Relaxed crystal structures

La3Ga5NbO14 (C2), relaxed in r2SCAN:
{"group": "C2", "cell": {"a": 14.343, "b": 8.182, "c": 5.195, "beta": 91.55}, "sites": [["La", "2a", 0, 0, 0], ["La", "4c", 0.2098, 0.6482, 0.9909], ["Ga", "2b", 0, 0.6706, 0.5], ["Ga", "4c", 0.1231, 0.3162, 0.4918], ["Ga", "4c", 0.1677, 0.9403, 0.5311], ["Nb", "2a", 0, 0.4357, 0], ["O", "4c", 0.0401, 0.2474, 0.2353], ["O", "4c", 0.0705, 0.6026, 0.2198], ["O", "4c", 0.0748, 0.8248, 0.6882], ["O", "4c", 0.1, 0.4829, 0.7195], ["O", "4c", 0.1596, 0.1411, 0.6946], ["O", "4c", 0.1709, 0.9386, 0.1835], ["O", "4c", 0.2268, 0.3609, 0.2957]]}

Ga7NbO12 (P-1), relaxed in r2SCAN:
{"group": "P-1", "cell": {"a": 6.431, "b": 12.357, "c": 5.825, "alpha": 89.95, "beta": 103.62, "gamma": 74.4}, "sites": [["Nb", "2i", 0.1422, 0.9298, 0.1552], ["Ga", "2i", 0.1995, 0.1768, 0.1941], ["Ga", "2i", 0.189, 0.4182, 0.1867], ["Ga", "2i", 0.1769, 0.6634, 0.1836], ["Ga", "2i", 0.6519, 0.9748, 0.295], ["Ga", "2i", 0.6977, 0.2283, 0.3066], ["Ga", "2i", 0.6801, 0.4767, 0.2926], ["Ga", "2i", 0.6705, 0.7237, 0.286], ["O", "2i", 0.8125, 0.9492, 0.6057], ["O", "2i", 0.8523, 0.2116, 0.616], ["O", "2i", 0.825, 0.4586, 0.6087], ["O", "2i", 0.8153, 0.702, 0.6013], ["O", "2i", 0.4954, 0.8703, 0.237], ["O", "2i", 0.5242, 0.1281, 0.2572], ["O", "2i", 0.515, 0.3741, 0.2463], ["O", "2i", 0.5006, 0.6232, 0.2391], ["O", "2i", 0.8038, 0.9435, 0.0574], ["O", "2i", 0.8628, 0.2118, 0.074], ["O", "2i", 0.8487, 0.4578, 0.0653], ["O", "2i", 0.8373, 0.7015, 0.0573]]}

GaNb5O12 (Cmmm), relaxed in r2SCAN:
{"group": "Cmmm", "cell": {"a": 6.791, "b": 6.729, "c": 9.073}, "sites": [["Ga", "2a", 0, 0, 0], ["Nb", "4k", 0, 0, 0.3332], ["Nb", "2c", 0.5, 0, 0.5], ["Nb", "4l", 0, 0.5, 0.1481], ["O", "4g", 0.2802, 0, 0], ["O", "8o", 0.298, 0, 0.3388], ["O", "4j", 0, 0.205, 0.5], ["O", "8n", 0, 0.2021, 0.1675]]}

GaTaNb4O12 (Cmmm), relaxed in r2SCAN:
{"group": "Cmmm", "cell": {"a": 6.79, "b": 6.729, "c": 9.081}, "sites": [["Ga", "2a", 0, 0, 0], ["Nb", "4k", 0, 0, 0.3324], ["Ta", "2c", 0.5, 0, 0.5], ["Nb", "4l", 0, 0.5, 0.1474], ["O", "4g", 0.2796, 0, 0], ["O", "8o", 0.2996, 0, 0.3401], ["O", "4j", 0, 0.2071, 0.5], ["O", "8n", 0, 0.2017, 0.1682]]}

GaNb5O12 (P-1), relaxed in r2SCAN:
{"group": "P-1", "cell": {"a": 5.676, "b": 4.79, "c": 7.653, "alpha": 89.24, "beta": 82.99, "gamma": 89.31}, "sites": [["Ga", "1a", 0, 0, 0], ["Nb", "1e", 0.5, 0.5, 0], ["Nb", "2i", 0.6415, 0.9907, 0.343], ["Nb", "2i", 0.1319, 0.5185, 0.3399], ["O", "2i", 0.2046, 0.3051, 0.0978], ["O", "2i", 0.8612, 0.2653, 0.4262], ["O", "2i", 0.5353, 0.2967, 0.771], ["O", "2i", 0.699, 0.1993, 0.1001], ["O", "2i", 0.3639, 0.2366, 0.4225], ["O", "2i", 0.0368, 0.1956, 0.7749]]}

GaNb7O12 (P-1), relaxed in r2SCAN:
{"group": "P-1", "cell": {"a": 13.338, "b": 6.658, "c": 6.669, "alpha": 73.82, "beta": 73.82, "gamma": 73.81}, "sites": [["Ga", "2i", 0.3897, 0.2748, 0.2753], ["Nb", "2i", 0.1139, 0.7247, 0.7226], ["Nb", "2i", 0.3981, 0.8807, 0.059], ["Nb", "2i", 0.1056, 0.1127, 0.9455], ["Nb", "2i", 0.2824, 0.2903, 0.8826], ["Nb", "2i", 0.2256, 0.7043, 0.1143], ["Nb", "2i", 0.1966, 0.0615, 0.2897], ["Nb", "2i", 0.3132, 0.9469, 0.7041], ["O", "2i", 0.4263, 0.2001, 0.9688], ["O", "2i", 0.0734, 0.8007, 0.0297], ["O", "2i", 0.231, 0.3567, 0.1939], ["O", "2i", 0.2648, 0.6486, 0.7961], ["O", "2i", 0.3499, 0.9682, 0.3553], ["O", "2i", 0.15, 0.0307, 0.648], ["O", "2i", 0.3725, 0.5752, 0.1762], ["O", "2i", 0.1191, 0.425, 0.8275], ["O", "2i", 0.3354, 0.2495, 0.5752], ["O", "2i", 0.1614, 0.7408, 0.4243], ["O", "2i", 0.0376, 0.1708, 0.2596], ["O", "2i", 0.4615, 0.8245, 0.7549]]}

Ga2Nb11O18 (P-1), relaxed in r2SCAN:
{"group": "P-1", "cell": {"a": 20.095, "b": 6.73, "c": 6.689, "alpha": 73.21, "beta": 73.11, "gamma": 72.91}, "sites": [["Ga", "2i", 0.4689, 0.4117, 0.405], ["Ga", "2i", 0.2075, 0.4728, 0.4038], ["Nb", "2i", 0.0966, 0.8876, 0.055], ["Nb", "2i", 0.0185, 0.2869, 0.8876], ["Nb", "2i", 0.9614, 0.0581, 0.2872], ["Nb", "2i", 0.0931, 0.2731, 0.2731], ["Nb", "2i", 0.4363, 0.8885, 0.0457], ["Nb", "2i", 0.24, 0.1119, 0.9414], ["Nb", "2i", 0.3569, 0.2916, 0.8911], ["Nb", "2i", 0.3244, 0.7035, 0.1061], ["Nb", "2i", 0.3032, 0.0498, 0.2876], ["Nb", "2i", 0.3768, 0.9652, 0.6886], ["Nb", "2i", 0.2467, 0.7238, 0.7241], ["O", "2i", 0.1184, 0.1967, 0.9697], ["O", "2i", 0.9901, 0.3549, 0.1996], ["O", "2i", 0.0661, 0.972, 0.3543], ["O", "2i", 0.0872, 0.5712, 0.171], ["O", "2i", 0.0579, 0.2551, 0.574], ["O", "2i", 0.8554, 0.1703, 0.2569], ["O", "2i", 0.4541, 0.1954, 0.94], ["O", "2i", 0.218, 0.8001, 0.0321], ["O", "2i", 0.3041, 0.3709, 0.2011], ["O", "2i", 0.3457, 0.6539, 0.7936], ["O", "2i", 0.3985, 0.9387, 0.357], ["O", "2i", 0.2681, 0.0352, 0.6428], ["O", "2i", 0.4205, 0.5848, 0.184], ["O", "2i", 0.2472, 0.4254, 0.8262], ["O", "2i", 0.3946, 0.2664, 0.5804], ["O", "2i", 0.2767, 0.7365, 0.4212], ["O", "2i", 0.1934, 0.1609, 0.2589], ["O", "2i", 0.472, 0.8062, 0.7391]]}

Nb4O7 (P-1), relaxed in r2SCAN:
{"group": "P-1", "cell": {"a": 9.016, "b": 6.602, "c": 6.644, "alpha": 74.73, "beta": 57.94, "gamma": 74.09}, "sites": [["Nb", "2i", 0.2608, 0.8961, 0.945], ["Nb", "2i", 0.0428, 0.2951, 0.8669], ["Nb", "2i", 0.893, 0.0568, 0.3473], ["Nb", "2i", 0.2561, 0.2811, 0.165], ["O", "2i", 0.2825, 0.2187, 0.8675], ["O", "2i", 0.9655, 0.3551, 0.2117], ["O", "2i", 0.167, 0.9803, 0.2836], ["O", "2i", 0.2145, 0.5858, 0.0871], ["O", "2i", 0.1369, 0.2691, 0.5175], ["O", "2i", 0.666, 0.1466, 0.373], ["O", "2i", 0.482, 0.2124, 0.095]]}

GaNb7O12 (R3), relaxed in r2SCAN:
{"group": "R3", "cell": {"a": 8.005, "c": 14.409}, "sites": [["Ga", "3a", 0, 0, 0.2753], ["Nb", "3a", 0, 0, 0.7241], ["Nb", "9b", 0.2109, 0.0152, 0.079], ["Nb", "9b", 0.7814, 0.9729, 0.9231], ["O", "9b", 0.1826, 0.2059, 0.1724], ["O", "9b", 0.8228, 0.7946, 0.825], ["O", "9b", 0.2499, 0.8272, -0.0019], ["O", "9b", 0.7441, 0.1723, 0.9964]]}

GaNb7O12 (P1), relaxed in r2SCAN:
{"group": "P1", "cell": {"a": 11.319, "b": 5.341, "c": 5.746, "alpha": 56.09, "beta": 56.25, "gamma": 57.37}, "sites": [["Ga", "1a", 0.0708, 0.1354, 0.196], ["Nb", "1a", 0.1923, 0.3193, 0.3755], ["Nb", "1a", 0.3091, 0.7005, 0.654], ["Nb", "1a", 0.4113, 0.8897, 0.8077], ["Nb", "1a", 0.6093, 0.1404, 0.1092], ["Nb", "1a", 0.6864, 0.369, 0.2852], ["Nb", "1a", 0.8241, 0.629, 0.7127], ["Nb", "1a", 0.9016, 0.8552, 0.8927], ["O", "1a", 0.28, 0.945, 0.233], ["O", "1a", 0.7758, 0.883, 0.3183], ["O", "1a", 0.1145, 0.56, 0.9933], ["O", "1a", 0.5981, 0.6283, 0.9232], ["O", "1a", 0.4699, 0.2763, 0.5199], ["O", "1a", 0.9857, 0.2351, 0.5687], ["O", "1a", 0.1938, 0.0805, 0.8226], ["O", "1a", 0.7328, 0.1165, 0.6823], ["O", "1a", 0.3836, 0.4274, 0.0502], ["O", "1a", 0.9028, 0.3798, 0.0879], ["O", "1a", 0.0388, 0.7314, 0.4868], ["O", "1a", 0.5358, 0.7443, 0.4262]]}

Nb2O3 (P-1), relaxed in r2SCAN:
{"group": "P-1", "cell": {"a": 5.262, "b": 5.359, "c": 9.49, "alpha": 105.83, "beta": 92.4, "gamma": 114.7}, "sites": [["Nb", "2i", 0.0439, 0.0481, 0.1451], ["Nb", "2i", 0.1935, 0.4467, 0.5599], ["Nb", "2i", 0.215, 0.5167, 0.9334], ["Nb", "2i", 0.4458, 0.996, 0.664], ["O", "2i", 0.201, 0.7277, 0.7856], ["O", "2i", 0.2235, 0.2186, 0.722], ["O", "2i", 0.2442, 0.7711, 0.1507], ["O", "2i", 0.2517, 0.7695, 0.4426], ["O", "2i", 0.3391, 0.2481, 0.0235], ["O", "2i", 0.3429, 0.2747, 0.3649]]}
